Relaxed crystal structures

LaAgAlTaO6 (P4/nmm), relaxed in r2SCAN:
{"group": "P4/nmm", "origin": 2, "cell": {"a": 5.443, "c": 7.814}, "sites": [["La", "2a", 0.75, 0.25, 0], ["Ag", "2b", 0.75, 0.25, 0.5], ["Ta", "2c", 0.25, 0.25, 0.2705], ["Al", "2c", 0.25, 0.25, 0.7518], ["O", "2c", 0.25, 0.25, -0.0008], ["O", "2c", 0.25, 0.25, 0.5122], ["O", "8j", 0.504, 0.504, 0.2333]]}

Zn4Ta2O9 (P-3c1), relaxed in HSEsol:
{"group": "P-3c1", "cell": {"a": 5.135, "c": 14.042}, "sites": [["Ta", "4c", 0, 0, 0.3589], ["Zn", "4d", "1/3", "2/3", 0.0163], ["Zn", "4d", "1/3", "2/3", 0.3024], ["O", "6f", 0.2854, 0, 0.25], ["O", "12g", 0.3424, 0.3193, 0.0843]]}

Zn2InTaO6 (R3), relaxed in r2SCAN:
{"group": "R3", "cell": {"a": 5.28, "c": 14.158}, "sites": [["Zn", "3a", 0, 0, 0], ["Zn", "3a", 0, 0, 0.519], ["Ta", "3a", 0, 0, 0.733], ["In", "3a", 0, 0, 0.2314], ["O", "9b", 0.0206, 0.3298, 0.7997], ["O", "9b", 0.0427, 0.6701, 0.3029]]}

Ba3ZnTa2O9 (P-3m1), relaxed in HSEsol:
{"group": "P-3m1", "cell": {"a": 5.728, "c": 7.047}, "sites": [["Ba", "1a", 0, 0, 0], ["Ba", "2d", "1/3", "2/3", 0.661], ["Zn", "1b", 0, 0, 0.5], ["Ta", "2d", "1/3", "2/3", 0.1754], ["O", "3e", 0.5, 0, 0], ["O", "6i", 0.1721, 0.8279, 0.3235]]}

Mg2Zn2Ta2O9 (P-3c1), relaxed in r2SCAN:
{"group": "P-3c1", "cell": {"a": 5.168, "c": 14.038}, "sites": [["Ta", "4c", 0, 0, 0.3567], ["Zn", "4d", "1/3", "2/3", 0.0211], ["Mg", "4d", "1/3", "2/3", 0.3107], ["O", "6f", 0.2886, 0, 0.25], ["O", "12g", 0.3462, 0.318, 0.0855]]}
